Relaxed structures from a DFT study of Pt on Al's site in GaAlAs2 (P-4m2)

They can include metastable forms and reference structures, such as a clean host or a free molecule. Learned potentials proposed many of the starting structures, and made any amorphous part.

A periodic cell (Al11As24Ga12Pt, charge +3), relaxed in HSE06:
48
Lattice="-4.0142 -8.0284 -5.6691 4.0142 -8.0284 5.6691 -8.0284 4.0142 5.6691" pbc="T T T"
Al -6.015 -6.025 -2.764
Pt -1.989 -6.037 -2.758
As -2.02 -8.087 -1.461
As -1.991 -12.068 -1.393
As -6.032 -8.058 -1.445
As -6.054 -3.984 -1.403
As -2.035 -4.006 -1.444
Ga -4.07 -8.027 -0.005
Ga -8.094 -4.089 -0.023
Ga -4.073 -4.052 0.012
As -3.997 -10.047 1.389
As -0.019 -10.035 1.422
As -8.019 -6.058 1.4
As -4 -6.045 1.416
As -0.012 -6.049 1.436
As -8.129 -2.014 1.436
As -4.053 -2.024 1.409
As -0.048 -2.036 1.396
As 0.11 -14.056 1.472
Al -10.043 -6.11 2.737
Al -6.016 -10.033 2.787
Al -2.028 -10.022 2.833
Al -6.018 -6.028 2.809
Al -2.015 -6.036 2.849
Al -2.043 -2.045 2.83
Al -6.042 -2.038 2.883
As -6.019 -12.041 4.197
As -6.009 -8.043 4.211
As -6.006 -4.051 4.243
As -1.997 -4.033 4.238
As -6.013 -0.004 4.228
As -2.012 -8.049 4.269
As 2.012 -8.028 4.288
Ga -7.97 -7.974 5.635
Ga -4.046 -7.971 5.639
Ga -7.995 -4 5.644
Ga -7.991 -0.064 5.645
Ga -7.976 3.945 5.632
Ga -0.007 -8.043 5.676
Ga -3.99 -4.017 5.653
Ga 0 -4.026 5.659
Ga -4.013 -0.043 5.652
As -3.976 -6.019 7.088
As 0.06 -6.031 7.074
As -4.013 -2.028 7.076
Al -6.001 -5.969 8.427
Al -1.958 -6.04 8.481
Al -6.005 -2.021 8.476

A periodic cell (Al11As24Ga12Pt, charge +1, net moment 2 μB), relaxed in HSE06:
48
Lattice="-4.0142 -8.0284 -5.6691 4.0142 -8.0284 5.6691 -8.0284 4.0142 5.6691" pbc="T T T"
Al -6.018 -6.021 -2.826
As -2.007 -12.012 -1.425
As -6.025 -8.024 -1.426
As -2.007 -7.959 -1.384
As -2.027 -4.081 -1.374
As -6.025 -4.008 -1.425
Ga -4.043 -8.014 0.02
Ga -8.044 -4.032 -0.022
Ga -4.052 -4.02 0.029
As 0.021 -14.042 1.429
As -4.007 -10.041 1.418
As -0.007 -10.047 1.421
As -8.026 -6.018 1.414
As -4.024 -6.019 1.44
As 0.002 -6.02 1.448
As -8.045 -2.014 1.42
As -4.019 -1.994 1.432
As -0.016 -1.992 1.416
Al -6.022 -10.032 2.819
Al -2.009 -10.029 2.838
Al -10.034 -5.975 2.795
Al -6.032 -6.014 2.843
Al -2.013 -6.014 2.845
Pt -10.03 -2 2.829
Al -6.031 -2.011 2.849
Al -2.013 -2.008 2.845
As -6.019 -12.043 4.223
As -6.021 -8.033 4.231
As -2.006 -8.028 4.245
As -2.008 -4.013 4.249
As -6.023 0.005 4.241
As 2.012 -8.06 4.252
As -6.022 -4.015 4.252
Ga -8.013 -8.009 5.645
Ga -4.023 -8.021 5.649
Ga -0.001 -8.032 5.668
Ga -8.005 -3.997 5.686
Ga -4.013 -4.011 5.67
Ga -0.002 -4.01 5.666
Ga -8.007 -0.017 5.677
Ga -4.019 -0.005 5.664
As -4.003 -6.032 7.083
As 0.014 -6.023 7.08
As -4.019 -2.006 7.089
Al -6.012 -6.067 8.466
Al -1.995 -6.027 8.491
Al -6.013 -2.006 8.505
Ga -3.991 -4.026 11.315

A periodic cell (Al11As24Ga12Pt, charge -1), relaxed in HSE06:
48
Lattice="-4.0142 -8.0284 -5.6691 4.0142 -8.0284 5.6691 -8.0284 4.0142 5.6691" pbc="T T T"
Al -5.949 -6.013 -2.901
As -2.048 -11.963 -1.491
As -5.975 -4.032 -1.472
As -5.984 -7.993 -1.423
As -1.857 -7.88 -1.377
As -2.126 -4.132 -1.306
Ga -0.061 -12.022 -0.063
Ga -7.979 -4.072 -0.087
Ga -4.014 -12.024 -0.005
Ga -3.929 -7.966 -0.024
Ga -0.072 -4.001 0.021
Ga 0.058 -8.042 0.082
Ga -4.07 -3.941 0.091
As 0.045 -13.963 1.357
As 0.009 -10.076 1.436
As -4.003 -10.008 1.401
As -8.022 -6.04 1.4
As -4.02 -5.995 1.448
As -8.068 -2.172 1.388
As 0.009 -1.947 1.416
As 0.014 -6.008 1.459
As -4.04 -1.933 1.495
Al -6.017 -10.044 2.815
Al -2 -10.031 2.832
Al -6.029 -6.037 2.844
Al -10.016 -5.878 2.822
Pt -10.032 -1.968 2.814
Al -6.099 -2.026 2.832
Al -1.989 -1.971 2.848
Al 1.987 -10.169 2.878
Al -2.007 -6.017 2.854
Al 2.012 -6.016 2.853
As -6.017 -12.066 4.21
As 2.016 -8.075 4.226
As -6.038 -8.048 4.238
As -2.015 -4.001 4.25
As -2.026 -8.032 4.258
As -6.018 -4.029 4.256
As -6.075 -0.018 4.255
Ga -4.021 -0.017 5.642
Ga -8.013 -11.972 5.658
Ga -4.046 -8.142 5.696
Ga 0.006 -8.013 5.664
Ga -4.022 -4.064 5.684
As -4.045 -6.099 7.098
As 0.003 -6.007 7.09
As -4.021 -2.029 7.079
Al -2.023 -6.052 8.491

A periodic cell (Al11As24Ga12Pt, net moment 3 μB), relaxed in HSE06:
48
Lattice="-4.0142 -8.0284 -5.6691 4.0142 -8.0284 5.6691 -8.0284 4.0142 5.6691" pbc="T T T"
Al -6.008 -6.02 -2.824
Pt -2 -6.016 -2.811
As -2.007 -12.044 -1.421
As -6.022 -8.025 -1.419
As -2.014 -8.041 -1.416
As -6.021 -4.009 -1.418
As -2.01 -3.999 -1.41
Ga -4.016 -8.032 0.008
Ga -0.008 -8.035 -0.004
Ga -12.036 -4.016 -0.004
Ga -8.038 -4.015 -0.002
Ga -4.015 -4.008 0.005
Ga -0.003 -4.011 0.003
As 0.024 -14.053 1.427
As -4.014 -10.046 1.423
As -0.002 -10.048 1.424
As -8.03 -6.02 1.416
As -4.014 -6.019 1.421
As -0.001 -6.024 1.419
As -8.044 -2.002 1.418
As -4.024 -1.996 1.429
As -0.01 -1.997 1.425
Al -6.023 -10.034 2.833
Al -2.006 -10.038 2.837
Al -10.037 -6.023 2.821
Al -6.023 -6.015 2.83
Al -2.005 -6.016 2.832
Al -6.036 -2.005 2.847
Al -2.013 -1.999 2.841
As -6.024 -12.044 4.237
As -6.021 -8.024 4.235
As -2.003 -8.027 4.24
As 2.006 -8.028 4.25
As -6.027 -4.015 4.247
As -2.009 -4.011 4.243
As -6.028 0.006 4.246
Ga -8.017 -8.031 5.667
Ga -4.017 -8.024 5.659
Ga -0.001 -8.028 5.672
Ga -4.016 -4.012 5.667
Ga -0.002 -4.016 5.666
Ga -4.018 0.001 5.665
As -4.008 -6.022 7.084
As 0.01 -6.022 7.088
As -4.015 -2.006 7.088
Al -6.016 -6.019 8.49
Al -2.001 -6.023 8.5
Al -6.024 -2.007 8.495

A periodic cell (Al11As24Ga12Pt, charge +2, net moment 1 μB), relaxed in DD-RSH-CAM:
48
Lattice="-4.0142 -8.0284 -5.6691 4.0142 -8.0284 5.6691 -8.0284 4.0142 5.6691" pbc="T T T"
Al -6.095 -6.007 -2.783
As -2 -8.027 -1.485
As -2.024 -4.035 -1.47
As -1.998 -12.04 -1.404
As -6.028 -8.037 -1.449
As -6.067 -3.974 -1.41
Ga -4.039 -8.005 -0.027
Ga -12.015 -4.022 0.001
Ga -8.073 -4.038 0.029
Ga -4.055 -4.04 -0.017
As -4.007 -10.024 1.399
As -0.035 -10.017 1.421
As -8 -6.044 1.426
As -4.007 -6.026 1.417
As -0.013 -6.031 1.44
As -3.99 -2.017 1.401
As -0.022 -2.02 1.39
As -0.017 -14.035 1.522
As -8.012 -2.01 1.521
Al -10.032 -6.065 2.749
Al -6.013 -10.017 2.818
Al -2.035 -10.005 2.84
Al -6.005 -6.028 2.841
Al -2.019 -6.026 2.847
Pt -10.033 -2.007 2.824
Al -2.003 -2.023 2.828
Al -5.953 -2.029 2.876
As -6.017 -12.014 4.241
As -2.006 -4.017 4.231
As -6 0.002 4.234
As -6.017 -8.038 4.251
As -2.026 -8.031 4.274
As 2.004 -8.021 4.28
As -5.99 -4.035 4.251
Ga -8.003 -3.984 5.637
Ga -8.004 -0.049 5.63
Ga -8.003 -7.996 5.672
Ga -4.042 -8.002 5.695
Ga -0.014 -8.023 5.68
Ga -3.988 -4.009 5.676
Ga -0.01 -4.004 5.659
Ga -4.001 -0.022 5.667
As -3.997 -6.013 7.115
As -0.014 -6.006 7.084
As -4.012 -2.009 7.101
Al -6.028 -5.979 8.442
Al -1.996 -6.011 8.521
Al -6.016 -2.006 8.488

A periodic cell (Al11As24Ga12Pt, charge +1), relaxed in DD-RSH-CAM:
48
Lattice="-4.0142 -8.0284 -5.6691 4.0142 -8.0284 5.6691 -8.0284 4.0142 5.6691" pbc="T T T"
Ga -4.011 -7.992 -5.631
Al -6.206 -6.008 -2.789
As -1.988 -7.939 -1.543
As -2.026 -4.118 -1.536
As -2.001 -12.023 -1.415
As -6.034 -8.039 -1.447
As -6.077 -3.979 -1.412
Ga -4.008 -7.989 -0.061
Ga -4.027 -4.057 -0.059
Ga -0.004 -12.05 0.038
Ga -8.011 -8.046 0.018
Ga -8.043 -3.993 0.084
As -4.016 -10.007 1.391
As -0.056 -10.01 1.396
As -7.98 -6.038 1.443
As -4.015 -6.025 1.413
As -0.012 -6.029 1.433
As -3.907 -2.032 1.366
As 0.01 -2.026 1.363
As -0.158 -14.033 1.586
As -7.879 -2.011 1.609
Pt -10.043 -2.007 2.636
Al -6.004 -10.022 2.847
Al -2.041 -10.009 2.836
Al 1.966 -10.026 2.777
Al -10.021 -6.026 2.757
Al -2.021 -6.027 2.839
Al -1.955 -2.019 2.817
Al -5.99 -6.044 2.873
Al -5.826 -2.031 2.866
As -2.011 -4.014 4.228
As -5.988 -0.006 4.24
As -6.011 -12.008 4.293
As -6.017 -8.05 4.295
As -2.037 -8.03 4.269
As 2.003 -8.032 4.267
As -5.972 -4.03 4.258
Ga -8.019 -3.972 5.608
Ga -8.031 -0.059 5.596
Ga -4.024 -8.05 5.748
Ga -0.018 -8.023 5.67
Ga -3.984 -4.02 5.696
Ga -0.016 -3.997 5.657
As -4.022 -6.023 7.132
As -0.101 -6.004 7.077
As -4.004 -2.011 7.119
Al -6.023 -2.004 8.495
Al -2.039 -5.998 8.555

A periodic cell (Al11As24Ga12Pt, net moment 1 μB), relaxed in DD-RSH-CAM:
48
Lattice="-4.0142 -8.0284 -5.6691 4.0142 -8.0284 5.6691 -8.0284 4.0142 5.6691" pbc="T T T"
Pt -2.165 -6.062 -2.862
Al -6.001 -6.007 -2.871
As -2.05 -11.966 -1.495
As -5.989 -8.002 -1.436
As -1.988 -4.159 -1.37
As -6.019 -4.017 -1.431
As -1.884 -7.908 -1.345
Ga -4.013 -12.032 -0.005
Ga -8.011 -8.026 -0.013
Ga -3.97 -7.996 -0.004
Ga -8.029 -4.008 -0.001
Ga -4.019 -4.013 0.017
Ga 0.018 -4.025 0.034
As -0.048 -13.983 1.311
As 0 -10.081 1.438
As -3.999 -10.026 1.417
As -8.017 -6.017 1.422
As -4.014 -6.012 1.445
As -4.02 -1.997 1.445
As -0.004 -1.958 1.411
As 0.017 -6.019 1.479
As -8.107 -2.045 1.494
Al -6.013 -10.035 2.822
Al -2.003 -10.036 2.845
Al -6.019 -6.017 2.845
Al -10.029 -5.895 2.806
Al -6.055 -2.018 2.841
Al -1.999 -1.988 2.841
Al -2.011 -6.02 2.86
As -6.012 -12.047 4.222
As 1.994 -8.089 4.21
As -6.028 -8.033 4.227
As -2.008 -4.002 4.243
As -6.021 -0.004 4.244
As -2.024 -8.036 4.257
As -6.005 -4.017 4.256
Ga -8.078 -7.987 5.579
Ga -4.045 -8.08 5.69
Ga -0.001 -8.035 5.666
Ga -4.005 -4.028 5.681
Ga -7.954 -4.021 5.752
As -4.019 -6.057 7.096
As -0.006 -6.02 7.085
As -4.009 -2.006 7.091
Al -6.02 -6.144 8.496
Al -2.008 -6.033 8.497
Al -6.004 -2.004 8.516
Ga -4.021 -3.99 11.291

A periodic cell (Al11As24Ga12Pt, charge -1, net moment 2 μB), relaxed in DD-RSH-CAM:
48
Lattice="-4.0142 -8.0284 -5.6691 4.0142 -8.0284 5.6691 -8.0284 4.0142 5.6691" pbc="T T T"
Al -6.109 -6.022 -2.84
As -1.994 -7.949 -1.485
As -1.997 -4.097 -1.481
As -2.017 -12.024 -1.446
As -6.014 -8.026 -1.425
As -6.03 -4.017 -1.434
Ga -0.029 -16.019 0.017
Ga -0.033 -12.081 0.026
Ga -8.017 -8.018 0.013
Ga -3.971 -8.022 -0.028
Ga -0.029 -8.028 -0.029
Ga -3.98 -4.019 -0.043
Ga -0.028 -4.013 -0.026
Ga -8.002 -3.972 0.054
As -4.024 -10.033 1.428
As -0.017 -10.044 1.408
As -8.01 -6.017 1.447
As -4.014 -6.016 1.415
As 0.004 -6.022 1.414
As -3.945 -2.014 1.414
As 0.027 -1.992 1.405
As -0.121 -14.055 1.466
As -7.925 -2.004 1.509
Pt -10.057 -2.006 2.672
Al 1.972 -10.079 2.84
Al -2.01 -10.038 2.834
Al -10.029 -5.978 2.837
Al -2.003 -6.018 2.821
Al 1.997 -6.021 2.834
Al -5.925 -2.004 2.842
Al -1.96 -1.996 2.829
Al -6.018 -10.035 2.864
Al -6.001 -6.032 2.858
As -2.013 -8.022 4.232
As 1.991 -8.045 4.222
As -6.008 -4.014 4.249
As -2.014 -4.01 4.234
As -6.014 -12.032 4.287
As -6.024 -8.035 4.281
As -6.013 0.003 4.254
Ga -3.998 -8.068 5.716
Ga -0.006 -8.03 5.667
Ga -4.012 -4.022 5.688
Ga -0.006 -4.01 5.666
As -4.04 -6.031 7.115
As -0.079 -6.019 7.092
As -4.008 -2.003 7.109
Al -2.047 -6.007 8.537

A periodic cell (Al11As24Ga12Pt, charge -2, net moment 1 μB), relaxed in DD-RSH-CAM:
48
Lattice="-4.0142 -8.0284 -5.6691 4.0142 -8.0284 5.6691 -8.0284 4.0142 5.6691" pbc="T T T"
Al -5.999 -6.04 -2.893
Al -2 -9.921 -2.787
As -2.03 -12.004 -1.467
As -5.977 -4.054 -1.456
As -6.004 -8.01 -1.405
As -1.992 -7.904 -1.404
As -2.005 -4.127 -1.374
Ga -0.045 -12.109 0.001
Ga -0.036 -8.054 0.019
Ga -8.039 -8.01 -0.001
Ga -3.964 -8.035 0.014
Ga -7.97 -3.986 -0.01
Ga -3.978 -3.981 0.018
Ga -0.04 -3.977 0.031
As -0.016 -14.075 1.405
As 0.011 -10.087 1.419
As -8.03 -6.005 1.44
As -4.025 -6.01 1.438
As 0.014 -6.019 1.427
As -8.006 -2.035 1.417
As 0.032 -1.956 1.446
As -4.024 -10.055 1.457
As -3.989 -1.979 1.473
Al -1.984 -10.062 2.835
Al -1.998 -6.01 2.822
Al 1.996 -6.023 2.847
Pt -10.04 -1.986 2.768
Al -6.04 -1.997 2.808
Al 1.981 -10.159 2.88
Al -6.033 -10.056 2.859
Al -6.023 -6.029 2.857
Al -1.971 -1.977 2.851
As 1.989 -8.076 4.194
As -1.991 -8.022 4.208
As -6.04 -4.005 4.246
As -2.02 -4.007 4.246
As -6.014 -12.064 4.258
As -6.031 -8.043 4.258
As -6.053 -0.003 4.254
Ga -3.985 -8.097 5.673
Ga 0.007 -8.036 5.666
Ga 3.98 -7.994 5.656
Ga -4.039 -4.042 5.684
Ga -0.001 -4.016 5.673
As -4.051 -6.067 7.104
As -0.036 -6.028 7.099
As -4.022 -2.008 7.095
Al -2.041 -6.03 8.508

A periodic cell (Al11As24Ga12Pt, charge -3), relaxed in DD-RSH-CAM:
48
Lattice="-4.0142 -8.0284 -5.6691 4.0142 -8.0284 5.6691 -8.0284 4.0142 5.6691" pbc="T T T"
Al -5.973 -6.034 -2.917
Al -2.021 -9.964 -2.768
As -2.045 -12.039 -1.474
As -5.986 -4.053 -1.463
As -6.006 -8.003 -1.415
As -2.018 -7.972 -1.44
As -1.991 -4.07 -1.446
Ga -0.061 -12.134 0.01
Ga -3.952 -8.059 -0.005
Ga -0.083 -8.078 -0.013
Ga -8.048 -7.988 -0.019
Ga -7.977 -3.956 0.009
Ga -3.945 -3.969 -0.036
Ga -0.077 -3.944 0.006
As 0.041 -14.079 1.421
As 0.005 -10.096 1.413
As -8.048 -5.999 1.443
As -4.026 -6.003 1.4
As -0.003 -6.014 1.373
As -8.063 -1.997 1.422
As 0.024 -1.945 1.449
As -4.048 -10.067 1.46
As -4.009 -1.982 1.46
Al -1.991 -10.068 2.822
Al -6.022 -6.022 2.834
Al -2.002 -6.004 2.79
Al 1.97 -6.018 2.811
Pt -10.032 -2.009 2.799
Al -6.073 -1.98 2.781
Al -1.987 -1.965 2.833
Al -6.053 -10.058 2.864
Al 1.961 -10.11 2.89
As -6.044 -8.032 4.248
As -1.998 -8.013 4.182
As 1.966 -8.036 4.177
As -6.064 -3.994 4.225
As -2.033 -4.001 4.228
As -6.071 0.006 4.243
As -6.032 -12.06 4.27
Ga -3.99 -8.081 5.669
Ga -0.009 -8.033 5.654
Ga 3.949 -7.975 5.665
Ga -4.058 -4.035 5.663
Ga -0.015 -4.025 5.666
As -4.068 -6.043 7.101
As -0.042 -6.032 7.099
As -4.031 -1.995 7.073
Al -2.053 -6.016 8.503

A periodic cell (Al11As24Ga12Pt, charge +3), relaxed in DD-RSH-CAM:
48
Lattice="-4.0142 -8.0284 -5.6691 4.0142 -8.0284 5.6691 -8.0284 4.0142 5.6691" pbc="T T T"
Al -6.012 -6.024 -2.766
Pt -1.988 -6.037 -2.751
As -6.029 -8.057 -1.451
As -2.02 -8.094 -1.473
As -2.035 -3.999 -1.455
As -1.988 -12.07 -1.396
As -6.057 -3.983 -1.409
Ga -4.065 -8.028 -0.008
Ga -8.095 -4.087 -0.02
Ga -4.072 -4.051 0.007
As -3.996 -10.048 1.396
As -0.019 -10.033 1.427
As -8.018 -6.06 1.408
As -0.012 -6.051 1.444
As -3.999 -6.043 1.418
As -8.133 -2.014 1.444
As -4.056 -2.026 1.417
As -0.05 -2.035 1.398
As 0.114 -14.056 1.485
Al -10.046 -6.115 2.734
Al -6.017 -10.033 2.787
Al -2.026 -10.021 2.833
Al -6.015 -6.029 2.809
Al -2.016 -6.038 2.85
Al -2.042 -2.044 2.829
Al -6.048 -2.039 2.883
As -6.017 -12.04 4.191
As -6.011 -8.044 4.204
As -6.006 -4.052 4.238
As -2 -4.033 4.232
As -6.016 -0.004 4.222
As -2.012 -8.049 4.266
As 2.012 -8.025 4.285
Ga -7.968 -7.979 5.64
Ga -4.049 -7.974 5.64
Ga -7.999 -4 5.641
Ga -7.996 -0.066 5.643
Ga -4.013 -0.041 5.648
Ga -7.974 3.952 5.635
Ga -0.007 -8.045 5.677
Ga -3.99 -4.02 5.654
Ga 0 -4.024 5.656
As -3.974 -6.022 7.097
As 0.063 -6.029 7.076
As -4.014 -2.026 7.079
Al -6.002 -5.965 8.427
Al -1.954 -6.039 8.481
Al -6.004 -2.021 8.475

A periodic cell (Al11As24Ga12Pt, charge +1, net moment 2 μB), relaxed in DD-RSH-CAM:
48
Lattice="-4.0142 -8.0284 -5.6691 4.0142 -8.0284 5.6691 -8.0284 4.0142 5.6691" pbc="T T T"
Al -6.018 -6.021 -2.828
As -2.005 -12.011 -1.43
As -6.023 -8.023 -1.431
As -2.008 -7.964 -1.39
As -2.026 -4.076 -1.379
As -6.028 -4.008 -1.433
Ga -4.041 -8.015 0.02
Ga -8.043 -4.031 -0.02
Ga -4.053 -4.018 0.026
As 0.024 -14.043 1.439
As -4.007 -10.042 1.426
As -0.008 -10.046 1.423
As -8.025 -6.019 1.421
As -4.024 -6.018 1.444
As -8.048 -2.013 1.427
As -4.018 -1.996 1.44
As -0.016 -1.99 1.418
As 0.002 -6.022 1.456
Al -6.023 -10.032 2.819
Al -2.007 -10.028 2.837
Al -10.036 -5.976 2.794
Al -6.031 -6.014 2.844
Al -2.014 -6.014 2.846
Pt -10.029 -2 2.838
Al -6.034 -2.012 2.847
Al -2.011 -2.007 2.845
As -6.016 -12.042 4.218
As 2.01 -8.059 4.245
As -6.023 -8.034 4.226
As -2.004 -8.028 4.241
As -6.02 -4.014 4.247
As -2.011 -4.013 4.243
As -6.025 0.005 4.234
Ga -8.013 -8.013 5.647
Ga -4.024 -8.022 5.648
Ga 0 -8.034 5.669
Ga -8.005 -3.996 5.684
Ga -4.013 -4.013 5.672
Ga -0.002 -4.009 5.663
Ga -8.008 -0.019 5.677
Ga -4.019 -0.003 5.662
As -4.003 -6.035 7.091
As 0.013 -6.021 7.081
As -4.019 -2.004 7.092
Al -6.015 -6.067 8.466
Al -1.993 -6.026 8.491
Al -6.011 -2.006 8.505
Ga -3.991 -4.021 11.314

A periodic cell (Al11As24Ga12Pt, charge -1), relaxed in DD-RSH-CAM:
48
Lattice="-4.0142 -8.0284 -5.6691 4.0142 -8.0284 5.6691 -8.0284 4.0142 5.6691" pbc="T T T"
Al -5.95 -6.014 -2.906
As -2.049 -11.959 -1.5
As -5.975 -4.033 -1.482
As -5.982 -7.991 -1.428
As -1.855 -7.879 -1.38
As -2.127 -4.133 -1.305
Ga -0.065 -12.025 -0.064
Ga -7.976 -4.077 -0.089
Ga -4.013 -12.022 -0.006
Ga -3.928 -7.967 -0.025
Ga -0.071 -4.002 0.024
Ga -4.074 -3.936 0.093
As 0.046 -13.964 1.363
As 0.009 -10.076 1.439
As -4.003 -10.008 1.408
As -8.021 -6.043 1.408
As -8.067 -2.176 1.391
As 0.009 -1.944 1.418
As -4.021 -5.993 1.45
As 0.014 -6.009 1.468
As -4.039 -1.932 1.506
Al -6.019 -10.044 2.815
Al -1.999 -10.029 2.832
Al -6.027 -6.038 2.844
Al -10.018 -5.873 2.821
Pt -10.028 -1.969 2.817
Al -6.1 -2.026 2.831
Al -1.985 -1.97 2.849
Al 1.985 -10.174 2.881
Al -2.01 -6.017 2.854
Al 2.015 -6.015 2.853
As -6.015 -12.066 4.205
As 2.014 -8.077 4.218
As -6.04 -8.048 4.234
As -2.016 -4 4.245
As -6.078 -0.018 4.249
As -2.027 -8.031 4.256
As -6.014 -4.029 4.25
Ga -4.022 -0.016 5.639
Ga -8.013 -11.968 5.655
Ga -4.048 -8.144 5.698
Ga 0.007 -8.015 5.664
Ga -4.021 -4.067 5.687
Ga -7.967 -4.027 5.751
As -4.048 -6.102 7.107
As 0.001 -6.005 7.092
As -4.021 -2.027 7.081
Al -2.023 -6.052 8.49

A periodic cell (Al11As24Ga12Pt, net moment 3 μB), relaxed in DD-RSH-CAM:
48
Lattice="-4.0142 -8.0284 -5.6691 4.0142 -8.0284 5.6691 -8.0284 4.0142 5.6691" pbc="T T T"
Al -6.006 -6.02 -2.824
Pt -2.002 -6.016 -2.811
As -2.01 -12.044 -1.429
As -6.024 -8.026 -1.427
As -2.011 -8.042 -1.423
As -6.018 -4.009 -1.425
As -2.012 -4 -1.418
Ga -4.017 -8.029 0.006
Ga -0.008 -8.037 -0.001
Ga -12.035 -4.019 0
Ga -8.039 -4.011 -0.004
Ga -4.015 -4.01 0.009
Ga -0.004 -4.008 0
As 0.024 -14.05 1.431
As -4.014 -10.043 1.427
As -0.002 -10.05 1.434
As -8.03 -6.017 1.42
As -4.014 -6.021 1.431
As -0.001 -6.021 1.422
As -8.044 -2.004 1.428
As -4.023 -1.994 1.433
As -0.01 -1.999 1.435
Al -6.021 -10.034 2.833
Al -2.008 -10.038 2.837
Al -10.035 -6.023 2.821
Al -6.025 -6.015 2.83
Al -2.003 -6.016 2.832
Al -6.034 -2.005 2.846
Al -2.015 -2 2.841
As -6.027 -12.044 4.228
As -6.019 -8.024 4.228
As -2.005 -8.027 4.232
As 2.009 -8.029 4.243
As -6.029 -4.015 4.238
As -2.007 -4.011 4.236
As -6.025 0.006 4.24
Ga -8.018 -8.028 5.664
Ga -4.016 -8.027 5.663
Ga -0.002 -8.025 5.669
Ga -4.017 -4.009 5.665
Ga -0.001 -4.019 5.67
Ga -4.018 -0.001 5.67
As -4.008 -6.019 7.088
As 0.01 -6.024 7.098
As -4.015 -2.009 7.098
Al -6.014 -6.019 8.49
Al -2.003 -6.024 8.5
Al -6.025 -2.008 8.495
